Relaxed structures from a DFT study of these cases:
- the reaction N-H* + Ru(tmm)(CO)3 → N-Ru(CO)3(tmm·H)* (Ru(tmm)(CO)3 = tricarbonyl(trimethylenemethane)ruthenium) at a full inhibitor layer of hexafluoroacetylacetone (enol) (bound by Hhfac + NH2* → C5HO2F6* + NH3; 1.7 per nm²), less one molecule per cell, on amorphous Si3N4 with 4.3 NH2 and 4.3 NH per nm²
- the reaction Ru(tmm)(CO)3 → Ru(tmm)(CO)2* + CO (Ru(tmm)(CO)3 = tricarbonyl(trimethylenemethane)ruthenium) at a full inhibitor layer of hexafluoroacetylacetone (enol) (bound by Hhfac + NH2* → C5HO2F6* + NH3; 1.7 per nm²), less one molecule per cell, on amorphous Si3N4 with 4.3 NH2 and 4.3 NH per nm²
- tricarbonyl(trimethylenemethane)ruthenium adsorbed on a full inhibitor layer of hexafluoroacetylacetone (enol) (bound by Hhfac + NH2* → C5HO2F6* + NH3; 1.7 per nm²), less one molecule per cell, on amorphous Si3N4 with 4.3 NH2 and 4.3 NH per nm²
- the reaction [C5HF6O2]* + Ru(tmm)(CO)3 → [C5HF6O2]Ru(tmm)(CO)2* + CO (Ru(tmm)(CO)3 = tricarbonyl(trimethylenemethane)ruthenium) at a full inhibitor layer of hexafluoroacetylacetone (enol) (bound by Hhfac + NH2* → C5HO2F6* + NH3; 1.7 per nm²), less one molecule per cell, on amorphous Si3N4 with 4.3 NH2 and 4.3 NH per nm²
- the reaction Ru(tmm)(CO)3 → Ru(tmm)(CO)2* + CO (Ru(tmm)(CO)3 = tricarbonyl(trimethylenemethane)ruthenium) at a full inhibitor layer of hexafluoroacetylacetone (enol) (bound by Hhfac + NH2* → C5HO2F6* + NH3; 1.7 per nm²) on amorphous Si3N4 with 4.3 NH2 and 4.3 NH per nm²
- the reaction [C5HF6O2]* + Ru(tmm)(CO)3 → [C5HF6O2]Ru(tmm)(CO)2* + CO (Ru(tmm)(CO)3 = tricarbonyl(trimethylenemethane)ruthenium) at a full inhibitor layer of hexafluoroacetylacetone (enol) (bound by Hhfac + NH2* → C5HO2F6* + NH3; 1.7 per nm²) on amorphous Si3N4 with 4.3 NH2 and 4.3 NH per nm²
- tricarbonyl(trimethylenemethane)ruthenium adsorbed on a full inhibitor layer of hexafluoroacetylacetone (enol) (bound by Hhfac + NH2* → C5HO2F6* + NH3; 1.7 per nm²) on amorphous Si3N4 with 4.3 NH2 and 4.3 NH per nm²
- the reaction N-H* + Ru(tmm)(CO)3 → N-Ru(CO)3(tmm·H)* (Ru(tmm)(CO)3 = tricarbonyl(trimethylenemethane)ruthenium) at a full inhibitor layer of hexafluoroacetylacetone (enol) (bound by Hhfac + NH2* → C5HO2F6* + NH3; 1.7 per nm²) on amorphous Si3N4 with 4.3 NH2 and 4.3 NH per nm²

They can include metastable forms and reference structures, such as a clean host or a free molecule. Learned potentials proposed many of the starting structures, and made any amorphous part.

A slab (C17F12H32N44O7RuSi31), relaxed in r2SCAN+rVV10 with the first 39 atoms held:
144
Lattice="10.7284 0 0 0.5929 10.8538 0 0 0 32.5" pbc="T T F"
H 2.188 4.547 6
H 5.754 2.33 6.18
H 10.494 4.261 6.169
H 3.997 7.335 6.398
H 6.981 8.052 6.418
H 3.483 2.948 6.589
H 6.258 10.457 6.727
H 5.228 4.859 6.786
Si 1.007 4.577 6.898
H 1.956 8.568 7.009
H 10.335 1.802 7.179
N 3.734 6.919 7.282
Si 5.192 1.868 7.478
N 3.711 2.662 7.536
N 8.811 6.255 7.483
H 2.967 10.382 7.474
N 5.474 0.144 7.553
H 8.732 0.884 7.606
H 11.187 8.916 7.608
N 0.959 6.191 7.706
Si 7.428 7.49 7.714
N 8.138 0.096 7.828
Si 4.791 5.75 7.882
Si 2.231 7.385 7.867
N 10.335 8.554 8.019
N 1.193 3.546 8.275
Si 10.277 6.88 8.401
N 3.258 10.443 8.433
Si 10.619 2.415 8.501
N 6.178 6.616 8.522
Si 6.697 0.455 8.707
N 6.376 2.136 8.839
Si 2.889 3.427 8.774
Si 9.291 9.658 8.783
Si 8.696 4.95 8.914
N 7.897 8.588 8.904
N 9.094 3.269 8.985
N 3.942 4.813 9.137
N 2.371 7.853 9.543
Si 2.259 0.798 9.613
N 0.535 1.127 9.554
Si 3.482 9.26 9.63
Si 7.501 3.027 9.842
N 9.8 5.971 9.786
N 7.27 4.736 9.881
N 3.071 2.265 10.003
N 4.981 8.644 10.021
Si 6.642 8.917 10.035
Si 6.422 6.193 10.209
N 7.1 10.528 10.347
N 9.639 10.505 10.323
Si 3.915 5.102 10.827
N 3.42 10.562 10.805
Si 10.526 0.249 10.892
Si 1.949 7.07 11.117
N 7.055 7.582 11.075
N 5.011 6.294 11.227
N 2.292 5.349 11.288
Si 10.029 5.736 11.441
N 7.805 2.464 11.463
Si 8.416 10.328 11.52
Si 3.666 2.457 11.626
N 4.632 3.806 11.61
Si 4.693 7.941 11.621
N 0.956 9.662 11.61
N 10.524 4.109 11.787
N 11.094 7.046 11.799
N 3.034 7.992 12.146
N 4.759 1.272 12.22
Si 4.403 10.711 12.236
N 10.511 1.353 12.258
Si 9.448 2.769 12.279
Si 1.433 4.256 12.396
N 8.938 8.846 12.402
H 5.097 4.019 12.49
N 8.67 5.961 12.466
Si 7.941 7.47 12.495
Si 10.631 8.575 12.477
Si 6.472 1.781 12.563
N 2.222 2.706 12.585
N 5.286 9.271 12.596
Si 2.149 9.365 12.831
N 7.402 0.389 12.899
Si 1.307 1.377 13.171
H 8.574 5.276 13.209
N 2.961 10.831 13.296
H 5.47 9.134 13.58
N 6.212 2.881 13.838
H 7.922 10.709 13.753
N 9.098 3.215 13.92
O 6.921 7.445 13.871
N 0.888 8.856 13.889
N 1.316 4.821 14.02
H 6.989 3.39 14.232
H 1.046 5.782 14.187
F 4.674 5.791 14.186
H 9.93 3.618 14.35
H 8.78 2.461 14.518
H 5.455 2.696 14.486
H 2.058 4.544 14.648
H 0.928 8.237 14.684
O 0.797 1.65 14.764
C 6.743 6.682 14.921
O 9.619 7.168 14.895
C 5.257 6.457 15.189
O 3.619 1.992 15.349
F 4.629 7.643 15.304
F 5.883 10.588 15.302
F 9.404 0.235 15.544
C 9.062 6.471 15.721
C 0.936 0.895 15.827
C 7.656 6.163 15.776
C 3.387 0.976 15.977
F 5.039 5.77 16.317
C 4.628 0.148 16.409
C 2.093 0.489 16.397
C 10.323 0.552 16.46
H 7.296 5.553 16.593
H 3.019 4.412 16.817
F 9.935 4.533 16.793
F 0.441 6.323 16.794
C 9.917 5.875 16.865
F 5.477 0.899 17.118
F 9.863 1.637 17.124
F 4.925 9.913 17.125
H 2.637 10.64 17.215
H 1.774 3.151 17.299
F 11.004 10.4 17.336
C 2.424 3.963 17.601
O 6.335 3.742 18.125
F 9.416 6.211 18.065
H 3.608 6.226 18.385
C 5.32 3.659 18.651
C 2.048 4.758 18.728
C 3.016 5.723 19.14
C 3.426 1.677 19.517
H 0.756 3.217 19.535
Ru 3.595 3.576 19.467
O 3.286 0.54 19.552
C 1.416 4.039 19.787
H 2.847 6.27 20.059
H 1.206 4.553 20.717
C 4.173 3.787 21.283
O 4.488 3.95 22.37

A slab (C17F12H32N44O7RuSi31), relaxed in r2SCAN+rVV10 with the first 39 atoms held:
144
Lattice="10.7284 0 0 0.5929 10.8538 0 0 0 32.5" pbc="T T F"
H 2.188 4.547 6
H 5.754 2.33 6.18
H 10.494 4.261 6.169
H 3.997 7.335 6.398
H 6.981 8.052 6.418
H 3.483 2.948 6.589
H 6.258 10.457 6.727
H 5.228 4.859 6.786
Si 1.007 4.577 6.898
H 1.956 8.568 7.009
H 10.335 1.802 7.179
N 3.734 6.919 7.282
Si 5.192 1.868 7.478
N 3.711 2.662 7.536
N 8.811 6.255 7.483
H 2.967 10.382 7.474
N 5.474 0.144 7.553
H 8.732 0.884 7.606
H 11.187 8.916 7.608
N 0.959 6.191 7.706
Si 7.428 7.49 7.714
N 8.138 0.096 7.828
Si 4.791 5.75 7.882
Si 2.231 7.385 7.867
N 10.335 8.554 8.019
N 1.193 3.546 8.275
Si 10.277 6.88 8.401
N 3.258 10.443 8.433
Si 10.619 2.415 8.501
N 6.178 6.616 8.522
Si 6.697 0.455 8.707
N 6.376 2.136 8.839
Si 2.889 3.427 8.774
Si 9.291 9.658 8.783
Si 8.696 4.95 8.914
N 7.897 8.588 8.904
N 9.094 3.269 8.985
N 3.942 4.813 9.137
N 2.371 7.853 9.543
Si 2.26 0.798 9.612
N 0.535 1.128 9.554
Si 3.482 9.26 9.63
Si 7.501 3.027 9.842
N 9.8 5.971 9.786
N 7.27 4.736 9.882
N 3.073 2.265 10.002
N 4.982 8.644 10.024
Si 6.642 8.917 10.035
Si 6.422 6.193 10.209
N 7.1 10.529 10.347
N 9.638 10.506 10.323
Si 3.915 5.102 10.827
N 3.421 10.561 10.804
Si 10.525 0.25 10.891
Si 1.949 7.07 11.117
N 7.055 7.582 11.076
N 5.011 6.294 11.228
N 2.291 5.349 11.288
Si 10.029 5.737 11.442
N 7.805 2.463 11.463
Si 8.416 10.33 11.52
Si 3.666 2.456 11.625
N 4.631 3.806 11.61
Si 4.693 7.941 11.623
N 0.956 9.662 11.607
N 10.523 4.11 11.791
N 11.094 7.046 11.8
N 3.033 7.992 12.146
N 4.759 1.272 12.22
Si 4.402 10.711 12.236
N 10.51 1.352 12.258
Si 9.448 2.769 12.279
Si 1.433 4.255 12.395
N 8.938 8.847 12.402
H 5.096 4.019 12.49
N 8.67 5.962 12.467
Si 7.941 7.472 12.496
Si 10.631 8.577 12.476
Si 6.47 1.782 12.562
N 2.22 2.704 12.58
N 5.285 9.271 12.601
Si 2.149 9.367 12.828
N 7.401 0.39 12.901
Si 1.307 1.377 13.171
H 8.573 5.277 13.21
N 2.96 10.832 13.292
H 5.455 9.134 13.589
N 6.211 2.884 13.835
H 7.913 10.706 13.752
N 9.098 3.212 13.921
O 6.926 7.449 13.876
N 0.888 8.86 13.888
N 1.325 4.815 14.022
H 6.991 3.39 14.228
H 1.06 5.777 14.19
F 4.668 5.852 14.2
H 9.931 3.614 14.349
H 8.785 2.453 14.517
H 5.451 2.705 14.481
H 2.08 4.54 14.637
H 0.931 8.239 14.681
O 0.795 1.639 14.764
C 6.754 6.697 14.933
O 9.639 7.165 14.888
C 5.269 6.483 15.216
O 3.605 1.994 15.303
F 4.658 7.675 15.368
F 5.857 10.505 15.445
F 9.406 0.233 15.554
C 9.081 6.473 15.717
C 0.95 0.871 15.816
C 7.673 6.18 15.785
C 3.397 1.005 15.981
F 5.052 5.77 16.326
C 2.114 0.476 16.379
C 4.657 0.261 16.496
C 10.346 0.514 16.462
H 7.315 5.581 16.61
F 0.481 6.236 16.742
F 9.88 4.517 16.812
C 9.937 5.86 16.851
F 5.536 1.118 17.018
H 2.734 4.726 17.089
F 9.907 1.583 17.168
H 1.562 3.316 17.201
H 2.668 10.621 17.194
F 11.036 10.336 17.305
F 4.99 10.17 17.407
C 2.364 3.883 17.658
F 9.484 6.254 18.053
C 3.254 3.233 18.568
H 4.581 4.946 18.689
H 1.852 1.632 19.006
C 4.177 4.101 19.232
C 2.655 2.239 19.405
O 1.877 7.376 19.415
C 1.917 6.247 19.597
Ru 2.025 4.351 19.819
O 9.757 3.743 19.887
C 10.872 3.997 19.868
H 4.801 3.696 20.019
H 3.247 1.791 20.193
C 2.3 4.341 21.714
O 2.497 4.32 22.84

A slab (C17F12H32N44O7RuSi31), relaxed in r2SCAN+rVV10 with the first 39 atoms held:
144
Lattice="10.7284 0 0 0.5929 10.8538 0 0 0 32.5" pbc="T T F"
H 2.188 4.547 6
H 5.754 2.33 6.18
H 10.494 4.261 6.169
H 3.997 7.335 6.398
H 6.981 8.052 6.418
H 3.483 2.948 6.589
H 6.258 10.457 6.727
H 5.228 4.859 6.786
Si 1.007 4.577 6.898
H 1.956 8.568 7.009
H 10.335 1.802 7.179
N 3.734 6.919 7.282
Si 5.192 1.868 7.478
N 3.711 2.662 7.536
N 8.811 6.255 7.483
H 2.967 10.382 7.474
N 5.474 0.144 7.553
H 8.732 0.884 7.606
H 11.187 8.916 7.608
N 0.959 6.191 7.706
Si 7.428 7.49 7.714
N 8.138 0.096 7.828
Si 4.791 5.75 7.882
Si 2.231 7.385 7.867
N 10.335 8.554 8.019
N 1.193 3.546 8.275
Si 10.277 6.88 8.401
N 3.258 10.443 8.433
Si 10.619 2.415 8.501
N 6.178 6.616 8.522
Si 6.697 0.455 8.707
N 6.376 2.136 8.839
Si 2.889 3.427 8.774
Si 9.291 9.658 8.783
Si 8.696 4.95 8.914
N 7.897 8.588 8.904
N 9.094 3.269 8.985
N 3.942 4.813 9.137
N 2.371 7.853 9.543
Si 2.259 0.798 9.613
N 0.535 1.127 9.554
Si 3.482 9.261 9.63
Si 7.501 3.027 9.842
N 9.8 5.971 9.786
N 7.27 4.736 9.882
N 3.072 2.265 10.003
N 4.981 8.644 10.021
Si 6.642 8.917 10.034
Si 6.422 6.193 10.209
N 7.101 10.529 10.347
N 9.64 10.505 10.323
Si 3.916 5.102 10.827
N 3.42 10.562 10.806
Si 10.526 0.25 10.892
Si 1.95 7.07 11.117
N 7.055 7.582 11.075
N 5.011 6.294 11.227
N 2.293 5.349 11.289
Si 10.03 5.736 11.441
N 7.805 2.464 11.463
Si 8.416 10.328 11.519
Si 3.667 2.457 11.625
N 4.633 3.805 11.609
Si 4.693 7.941 11.621
N 0.957 9.663 11.61
N 10.525 4.109 11.788
N 11.095 7.046 11.798
N 3.034 7.992 12.146
N 4.759 1.272 12.221
Si 4.402 10.711 12.238
N 10.51 1.353 12.258
Si 9.448 2.77 12.279
Si 1.434 4.256 12.397
N 8.938 8.846 12.401
H 5.098 4.017 12.489
N 8.672 5.962 12.466
Si 7.941 7.47 12.494
Si 10.631 8.575 12.476
Si 6.471 1.781 12.563
N 2.223 2.706 12.585
N 5.286 9.271 12.597
Si 2.149 9.365 12.831
N 7.402 0.388 12.899
Si 1.307 1.378 13.172
H 8.575 5.275 13.208
N 2.961 10.832 13.298
H 5.473 9.134 13.581
N 6.212 2.88 13.838
H 7.923 10.708 13.753
N 9.098 3.217 13.919
O 6.927 7.447 13.873
N 0.888 8.855 13.889
N 1.316 4.821 14.02
H 6.989 3.39 14.231
H 1.047 5.782 14.187
F 4.681 5.792 14.162
H 9.93 3.62 14.349
H 8.777 2.465 14.518
H 5.458 2.693 14.488
H 2.06 4.545 14.647
H 0.928 8.235 14.683
O 0.8 1.658 14.763
C 6.749 6.671 14.914
O 9.627 7.165 14.904
C 5.263 6.441 15.177
F 4.634 7.624 15.313
F 5.868 10.579 15.318
O 3.623 1.992 15.37
F 9.402 0.238 15.52
C 9.066 6.462 15.721
C 0.929 0.905 15.829
C 7.662 6.146 15.765
C 3.38 0.977 15.995
F 5.045 5.733 16.291
C 4.609 0.132 16.426
C 2.08 0.501 16.412
C 10.309 0.559 16.448
H 7.302 5.526 16.574
H 3.01 4.411 16.821
F 9.924 4.519 16.801
F 0.44 6.301 16.804
C 9.914 5.861 16.869
F 5.461 0.866 17.15
F 9.837 1.643 17.105
F 4.89 9.891 17.127
H 2.616 10.655 17.232
F 10.982 10.408 17.326
H 1.764 3.178 17.37
C 2.439 3.983 17.634
O 6.382 3.689 18.053
F 9.408 6.204 18.066
H 3.695 6.233 18.343
C 5.376 3.636 18.599
C 2.12 4.801 18.763
C 3.123 5.752 19.126
C 3.469 1.703 19.528
Ru 3.67 3.599 19.462
O 3.302 0.57 19.559
H 0.831 3.294 19.64
C 1.516 4.106 19.856
H 2.999 6.316 20.042
H 1.352 4.635 20.786
C 4.312 3.814 21.256
O 4.668 3.973 22.33

A slab (C17F12H32N44O7RuSi31), relaxed in r2SCAN+rVV10 with the first 39 atoms held:
144
Lattice="10.7284 0 0 0.5929 10.8538 0 0 0 32.5" pbc="T T F"
H 2.188 4.547 6
H 5.754 2.33 6.18
H 10.494 4.261 6.169
H 3.997 7.335 6.398
H 6.981 8.052 6.418
H 3.483 2.948 6.589
H 6.258 10.457 6.727
H 5.228 4.859 6.786
Si 1.007 4.577 6.898
H 1.956 8.568 7.009
H 10.335 1.802 7.179
N 3.734 6.919 7.282
Si 5.192 1.868 7.478
N 3.711 2.662 7.536
N 8.811 6.255 7.483
H 2.967 10.382 7.474
N 5.474 0.144 7.553
H 8.732 0.884 7.606
H 11.187 8.916 7.608
N 0.959 6.191 7.706
Si 7.428 7.49 7.714
N 8.138 0.096 7.828
Si 4.791 5.75 7.882
Si 2.231 7.385 7.867
N 10.335 8.554 8.019
N 1.193 3.546 8.275
Si 10.277 6.88 8.401
N 3.258 10.443 8.433
Si 10.619 2.415 8.501
N 6.178 6.616 8.522
Si 6.697 0.455 8.707
N 6.376 2.136 8.839
Si 2.889 3.427 8.774
Si 9.291 9.658 8.783
Si 8.696 4.95 8.914
N 7.897 8.588 8.904
N 9.094 3.269 8.985
N 3.942 4.813 9.137
N 2.371 7.853 9.543
N 0.539 1.132 9.547
Si 2.262 0.799 9.61
Si 3.483 9.259 9.63
Si 7.499 3.031 9.849
N 9.787 5.98 9.788
N 7.278 4.749 9.895
N 3.055 2.276 10.015
N 4.985 8.626 9.962
Si 6.627 8.941 10.011
Si 6.423 6.204 10.22
N 7.114 10.537 10.336
N 9.662 10.507 10.302
Si 3.934 5.082 10.838
N 3.415 10.56 10.796
Si 10.545 0.249 10.883
Si 1.998 7.075 11.116
N 5.018 6.279 11.234
N 6.965 7.651 11.157
N 2.33 5.351 11.366
Si 10.029 5.748 11.441
N 7.801 2.474 11.466
Si 8.446 10.309 11.485
Si 3.653 2.458 11.639
N 4.656 3.783 11.609
Si 4.782 7.953 11.608
N 0.976 9.66 11.592
N 10.508 4.117 11.798
N 0.405 7.03 11.768
N 3.092 8.023 12.104
N 4.743 1.256 12.188
Si 4.371 10.715 12.246
N 10.523 1.335 12.256
Si 9.462 2.743 12.287
Si 1.423 4.271 12.429
Si 10.684 8.553 12.438
N 9.004 8.845 12.36
Si 6.457 1.747 12.541
H 5.123 3.988 12.49
N 8.703 6.047 12.492
Si 7.942 7.538 12.545
N 2.212 2.735 12.623
N 5.233 9.289 12.625
N 7.294 0.285 12.84
Si 2.179 9.365 12.802
H 6.163 9.51 12.95
Si 1.311 1.378 13.207
H 8.494 5.411 13.247
N 2.943 10.835 13.285
H 7.653 0.053 13.751
N 6.161 2.732 13.874
H 0.674 5.851 13.932
N 0.945 8.779 13.86
N 9.252 2.947 13.965
O 7.051 7.675 13.98
N 1.144 4.957 14.072
H 6.858 3.261 14.366
H 8.739 3.711 14.378
H 0.403 4.348 14.438
H 4.376 4.898 14.37
H 3.552 7.228 14.364
H 9.116 2.113 14.517
H 5.366 2.487 14.453
H 1.149 8.072 14.556
O 0.851 1.615 14.799
O 7.579 5.017 14.844
O 3.642 1.764 15.262
C 6.835 7.776 15.272
F 9.489 0.066 15.406
C 4.25 4.884 15.447
C 3.424 7.163 15.439
C 9.783 7.436 15.389
F 5.374 9.677 15.37
F 7.512 10.024 15.412
C 6.541 9.183 15.803
C 0.946 0.839 15.858
C 7.291 5.465 15.946
H 4.647 4.026 15.974
H 3.219 8.093 15.959
Ru 2.153 5.408 16.107
C 4.087 6.115 16.142
C 6.887 6.799 16.208
O 9.575 8.227 16.164
C 3.33 1.159 16.27
C 10.304 0.473 16.403
C 2.063 0.527 16.547
F 7.271 3.268 16.832
F 9.722 1.555 16.948
F 5.598 1.09 16.976
C 1.625 3.882 17.058
F 6.51 9.199 17.136
C 7.523 4.537 17.159
C 0.937 6.343 17.178
H 6.662 7.067 17.227
F 10.949 10.37 17.325
C 4.349 1.187 17.439
F 8.818 4.628 17.512
C 3.698 5.967 17.519
H 2.546 10.81 17.456
O 1.347 3.079 17.837
F 4.25 2.365 18.083
H 4.093 5.132 18.084
O 0.421 6.879 18.06
H 3.477 6.858 18.095
F 6.777 4.861 18.219
F 4.152 0.212 18.336

A slab (C16F12H32N44O6RuSi31), relaxed in r2SCAN+rVV10 with the first 39 atoms held:
142
Lattice="10.7284 0 0 0.5929 10.8538 0 0 0 32.5" pbc="T T F"
H 2.188 4.547 6
H 5.754 2.33 6.18
H 10.494 4.261 6.169
H 3.997 7.335 6.398
H 6.981 8.052 6.418
H 3.483 2.948 6.589
H 6.258 10.457 6.727
H 5.228 4.859 6.786
Si 1.007 4.577 6.898
H 1.956 8.568 7.009
H 10.335 1.802 7.179
N 3.734 6.919 7.282
Si 5.192 1.868 7.478
N 3.711 2.662 7.536
N 8.811 6.255 7.483
H 2.967 10.382 7.474
N 5.474 0.144 7.553
H 8.732 0.884 7.606
H 11.187 8.916 7.608
N 0.959 6.191 7.706
Si 7.428 7.49 7.714
N 8.138 0.096 7.828
Si 4.791 5.75 7.882
Si 2.231 7.385 7.867
N 10.335 8.554 8.019
N 1.193 3.546 8.275
Si 10.277 6.88 8.401
N 3.258 10.443 8.433
Si 10.619 2.415 8.501
N 6.178 6.616 8.522
Si 6.697 0.455 8.707
N 6.376 2.136 8.839
Si 2.889 3.427 8.774
Si 9.291 9.658 8.783
Si 8.696 4.95 8.914
N 7.897 8.588 8.904
N 9.094 3.269 8.985
N 3.942 4.813 9.137
N 2.371 7.853 9.543
Si 2.264 0.799 9.61
N 0.542 1.136 9.553
Si 3.483 9.26 9.632
N 9.786 5.979 9.788
Si 7.498 3.029 9.853
N 7.283 4.751 9.907
N 3.065 2.272 10.007
N 4.984 8.624 9.968
Si 6.628 8.938 10.018
Si 6.42 6.204 10.22
N 7.112 10.536 10.337
N 9.661 10.517 10.301
Si 3.933 5.081 10.834
N 3.415 10.562 10.798
Si 10.547 0.248 10.887
Si 1.992 7.074 11.106
N 5.015 6.278 11.236
N 6.971 7.641 11.16
N 2.322 5.347 11.334
Si 10.033 5.748 11.441
N 7.796 2.47 11.473
Si 8.442 10.323 11.486
Si 3.658 2.45 11.632
N 4.651 3.783 11.613
Si 4.763 7.949 11.611
N 0.98 9.66 11.595
N 10.503 4.111 11.783
N 0.401 7.036 11.754
N 3.077 8.015 12.107
N 4.738 1.251 12.198
N 10.517 1.332 12.264
Si 9.461 2.74 12.288
N 9.002 8.856 12.34
Si 4.362 10.708 12.253
Si 1.429 4.256 12.389
Si 10.674 8.559 12.426
H 5.099 3.992 12.503
N 8.753 6.078 12.546
Si 7.952 7.552 12.546
Si 6.448 1.746 12.557
N 2.209 2.721 12.597
N 5.219 9.28 12.625
Si 2.162 9.35 12.827
N 7.287 0.283 12.854
H 6.131 9.473 13.006
Si 1.31 1.377 13.206
H 8.387 5.369 13.162
N 2.932 10.825 13.296
H 7.635 0.037 13.766
H 0.762 5.889 13.811
N 6.153 2.738 13.886
N 0.901 8.774 13.862
N 9.256 2.968 13.965
N 1.194 4.986 14.004
O 7.086 7.723 13.993
H 3.78 7.213 14.33
H 6.845 3.277 14.375
H 8.741 3.744 14.354
H 0.437 4.421 14.402
H 9.086 2.144 14.524
H 5.356 2.504 14.469
H 1.041 8.108 14.611
H 4.556 4.901 14.65
O 0.903 1.664 14.803
O 7.541 5.027 14.839
F 9.564 0.136 15.241
O 3.668 1.821 15.311
C 7.08 7.845 15.305
F 5.74 9.821 15.269
C 3.522 7.25 15.381
F 7.871 10.042 15.597
C 4.296 4.981 15.701
H 3.271 8.228 15.78
C 6.808 9.253 15.841
C 0.977 0.873 15.853
C 7.46 5.511 15.958
Ru 2.138 5.576 16.028
C 7.254 6.887 16.245
C 10.333 0.409 16.312
C 3.347 1.224 16.32
H 4.619 4.169 16.341
C 4.074 6.272 16.261
C 0.646 6.585 16.534
C 2.075 0.594 16.582
F 7.433 3.3 16.809
O 10.493 7.23 16.915
F 5.612 1.21 17.049
F 9.71 1.385 16.995
C 1.544 4.094 17.012
F 10.976 10.179 17.083
C 7.642 4.566 17.169
F 6.608 9.252 17.158
H 7.182 7.182 17.28
H 1.955 0.002 17.478
C 4.355 1.229 17.498
F 8.902 4.671 17.623
C 3.498 6.263 17.58
O 1.231 3.278 17.765
H 3.224 7.21 18.029
F 4.193 2.361 18.209
F 6.811 4.868 18.173
F 4.187 0.194 18.333
H 3.803 5.487 18.273

A slab (C17F12H32N44O7RuSi31), relaxed in r2SCAN+rVV10 with the first 39 atoms held:
144
Lattice="10.7284 0 0 0.5929 10.8538 0 0 0 32.5" pbc="T T F"
H 2.188 4.547 6
H 5.754 2.33 6.18
H 10.494 4.261 6.169
H 3.997 7.335 6.398
H 6.981 8.052 6.418
H 3.483 2.948 6.589
H 6.258 10.457 6.727
H 5.228 4.859 6.786
Si 1.007 4.577 6.898
H 1.956 8.568 7.009
H 10.335 1.802 7.179
N 3.734 6.919 7.282
Si 5.192 1.868 7.478
N 3.711 2.662 7.536
N 8.811 6.255 7.483
H 2.967 10.382 7.474
N 5.474 0.144 7.553
H 8.732 0.884 7.606
H 11.187 8.916 7.608
N 0.959 6.191 7.706
Si 7.428 7.49 7.714
N 8.138 0.096 7.828
Si 4.791 5.75 7.882
Si 2.231 7.385 7.867
N 10.335 8.554 8.019
N 1.193 3.546 8.275
Si 10.277 6.88 8.401
N 3.258 10.443 8.433
Si 10.619 2.415 8.501
N 6.178 6.616 8.522
Si 6.697 0.455 8.707
N 6.376 2.136 8.839
Si 2.889 3.427 8.774
Si 9.291 9.658 8.783
Si 8.696 4.95 8.914
N 7.897 8.588 8.904
N 9.094 3.269 8.985
N 3.942 4.813 9.137
N 2.371 7.853 9.543
Si 2.251 0.797 9.605
N 0.531 1.135 9.569
Si 3.471 9.259 9.634
Si 7.493 3.031 9.848
N 9.774 5.997 9.798
N 7.28 4.751 9.905
N 3.083 2.257 9.983
N 4.981 8.64 9.974
Si 6.628 8.941 10.015
Si 6.423 6.209 10.224
N 7.119 10.534 10.348
N 9.661 10.486 10.308
Si 3.923 5.093 10.823
N 3.38 10.56 10.804
Si 10.532 0.232 10.908
Si 1.97 7.076 11.109
N 5.012 6.285 11.23
N 6.976 7.656 11.166
N 2.298 5.346 11.26
N 7.774 2.46 11.466
Si 10.008 5.772 11.461
Si 8.458 10.281 11.503
Si 3.655 2.443 11.605
N 4.631 3.793 11.623
Si 4.748 7.954 11.609
N 0.949 9.658 11.664
N 10.486 4.121 11.755
N 0.398 7.027 11.808
N 3.067 8.021 12.104
N 4.723 1.239 12.19
N 10.46 1.353 12.27
Si 9.413 2.788 12.262
Si 1.409 4.245 12.322
Si 4.329 10.708 12.251
N 9.026 8.835 12.411
Si 6.43 1.725 12.533
N 2.187 2.694 12.517
H 5.036 4.036 12.522
N 8.697 6.053 12.557
Si 7.939 7.548 12.566
Si 10.711 8.528 12.578
N 5.183 9.278 12.656
N 7.272 0.262 12.847
Si 2.146 9.348 12.869
H 6.135 9.529 12.886
Si 1.268 1.396 13.157
H 8.434 5.282 13.169
N 2.313 0.003 13.305
H 7.677 0.089 13.754
N 6.208 2.664 13.918
N 9.047 3.293 13.856
N 1.327 4.828 13.946
H 1.18 5.829 14.018
O 7.046 7.784 13.995
N 1.012 8.706 13.98
H 6.73 3.483 14.185
H 9.813 3.754 14.336
H 5.338 2.593 14.427
O 4.145 6.302 14.416
H 8.479 2.752 14.489
H 2.157 4.579 14.472
O 0.855 1.746 14.734
H 10.001 6.458 14.795
C 3.394 7.067 14.812
O 6.923 5.17 14.913
F 6.002 10.323 14.995
H 9.507 8.151 15.075
C 6.727 8.023 15.236
O 3.357 3.023 15.512
C 9.77 7.21 15.547
F 9.482 0.599 15.626
C 6.747 9.488 15.711
F 8.021 9.937 15.659
Ru 2.125 8.136 15.808
C 2.945 9.886 15.878
C 0.641 1.971 15.976
C 6.772 5.706 15.991
H 8.915 6.853 16.114
H 0.867 5.411 16.181
C 6.505 7.098 16.204
O 3.483 10.806 16.291
C 10.034 1.441 16.498
C 10.863 7.385 16.535
C 2.742 3.121 16.56
F 9.167 2.441 16.72
C 1.015 6.319 16.752
H 10.47 9.461 16.821
C 1.433 2.629 16.861
F 6.344 9.595 16.983
F 6.749 3.596 17.088
C 11.108 8.647 17.129
F 4.096 4.934 17.238
H 6.284 7.436 17.203
C 7.08 4.869 17.26
C 3.142 7.86 17.355
F 8.415 4.93 17.479
F 10.192 0.801 17.67
C 3.465 3.848 17.72
H 1.514 6.203 17.704
H 1.055 2.746 17.867
H 0.767 8.712 18.139
F 4.37 3.045 18.286
O 3.785 7.733 18.294
F 6.485 5.331 18.368
F 2.636 4.27 18.693
